Relaxed surfaces of La5NSe4 (I4/m)

Miller indices refer to the conventional cell with roughly a = 9.4 Å, c = 6.0 Å. A slab's termination, or an adsorbate's site, needn't be the most stable one. Unless it was free, the lattice is the bulk crystal's, which may come from another functional.

A (001) slab (20 La, 4 N and 16 Se atoms), relaxed in r2SCAN:
40
Lattice="9.3898 0 0 0 9.3898 0 0 0 24.6425" pbc="T T F"
Se 6.514 0.886 7.609
Se 0.886 2.876 7.609
Se 8.504 6.514 7.609
Se 2.876 8.504 7.609
La 3.832 2.2 7.997
La 7.19 3.832 7.997
La 2.2 5.558 7.997
La 5.558 7.19 7.997
La 0 0 8.153
N 4.695 4.695 8.197
N 0 0 10.55
La 6.852 0.883 10.741
La 0.883 2.538 10.741
La 8.507 6.852 10.741
La 2.538 8.507 10.741
La 4.695 4.695 10.776
Se 3.841 1.827 10.891
Se 7.563 3.841 10.891
Se 1.827 5.548 10.891
Se 5.548 7.563 10.891
Se 6.522 0.853 13.752
Se 0.853 2.868 13.752
Se 8.536 6.522 13.752
Se 2.868 8.536 13.752
La 0 0 13.867
La 3.812 2.157 13.902
La 7.233 3.812 13.902
La 2.157 5.578 13.902
La 5.578 7.233 13.902
N 4.695 4.695 14.092
N 0 0 16.446
La 4.695 4.695 16.49
La 6.895 0.863 16.646
La 0.863 2.495 16.646
La 8.527 6.895 16.646
La 2.495 8.527 16.646
Se 3.809 1.819 17.034
Se 7.571 3.809 17.034
Se 1.819 5.581 17.034
Se 5.581 7.571 17.034

A (310) slab (20 La, 4 N and 16 Se atoms), relaxed in r2SCAN:
40
Lattice="6.0017 0 0 3.0008 14.8467 0 0 0 25.2363" pbc="T T F"
Se 3.001 3.056 7.833
Se 6.002 0.124 7.965
Se 3.001 8.879 7.997
Se 6.002 11.812 7.971
La 6.002 3.56 8.191
La 3.001 11.941 8.241
La 6.002 8.369 8.282
La 3.001 5.969 8.46
La 3.001 0 8.6
N 6.002 5.961 8.559
N 3.001 0.047 10.995
La 3.001 2.648 11.013
Se 6.002 2.99 11.069
La 6.002 6.003 11.064
Se 6.002 9.053 11.143
Se 3.001 11.824 11.141
La 6.002 12.213 11.1
La 3.001 14.836 11.074
Se 3.001 5.828 11.297
La 3.001 8.851 11.535
La 3.001 0.057 13.701
Se 3.001 3.08 13.939
La 3.001 11.541 14.137
Se 6.002 11.931 14.096
Se 3.001 14.702 14.093
La 6.002 2.905 14.172
Se 6.002 5.918 14.167
La 3.001 6.26 14.224
N 3.001 8.861 14.241
La 6.002 8.919 14.163
La 3.001 8.908 16.636
N 6.002 2.947 16.677
La 3.001 2.939 16.776
La 6.002 0.539 16.954
La 6.002 5.348 17.045
La 6.002 11.814 16.995
Se 3.001 0.029 17.24
Se 6.002 8.784 17.271
Se 3.001 11.943 17.265
Se 3.001 5.852 17.403

A (100) slab (30 La, 6 N and 24 Se atoms), relaxed in r2SCAN:
60
Lattice="6.0017 0 0 0 18.7797 0 0 0 29.7248" pbc="T T F"
La 0.543 18.744 7.855
N 2.505 18.417 8.449
Se 5.991 6.601 8.512
Se 5.998 15.948 8.499
La 2.99 6.491 8.89
La 3.009 16.155 8.937
Se 2.992 3.696 9.395
Se 3.008 13.161 9.438
La 5.997 4.004 10.127
La 0.008 13.345 10.158
Se 5.996 10.295 10.447
La 2.989 0.919 10.467
Se 5.981 0.9 10.55
La 2.995 10.493 10.68
La 5.998 7.228 11.549
Se 2.997 7.63 11.621
La 6 16.565 11.668
Se 3.008 16.988 11.772
La 2.989 4.714 12.375
La 3.005 14.082 12.444
N 0.004 4.687 12.508
N 0.003 14.124 12.532
La 0 2.211 13.301
La 0.002 11.619 13.26
Se 3 1.856 13.414
Se 3.002 11.261 13.486
Se 5.998 8.581 14.291
Se 0.003 17.971 14.366
La 2.997 8.502 14.694
La 3.004 17.909 14.802
La 5.998 5.569 14.875
La 0.004 14.975 14.984
Se 2.998 5.507 15.312
Se 3.005 14.897 15.386
Se 6 12.217 16.191
Se 0.001 2.842 16.264
La 3.001 2.487 16.376
La 3 11.859 16.417
N 2.998 9.353 17.145
N 2.997 0.011 17.169
La 5.998 9.395 17.233
La 0.012 18.763 17.302
Se 5.995 6.49 17.906
La 3.003 6.913 18.01
Se 0.004 15.848 18.057
La 3.005 16.25 18.128
La 0.006 12.985 18.997
Se 3.022 3.798 19.127
La 0.012 3.779 19.21
Se 3.006 13.182 19.23
La 2.993 10.132 19.519
La 3.006 0.694 19.55
Se 5.995 10.317 20.24
Se 0.009 1.002 20.283
La 5.994 7.323 20.74
La 0.011 16.987 20.787
N 0.496 5.061 21.228
Se 3.005 7.53 21.179
Se 3.012 16.876 21.165
La 2.458 4.734 21.822
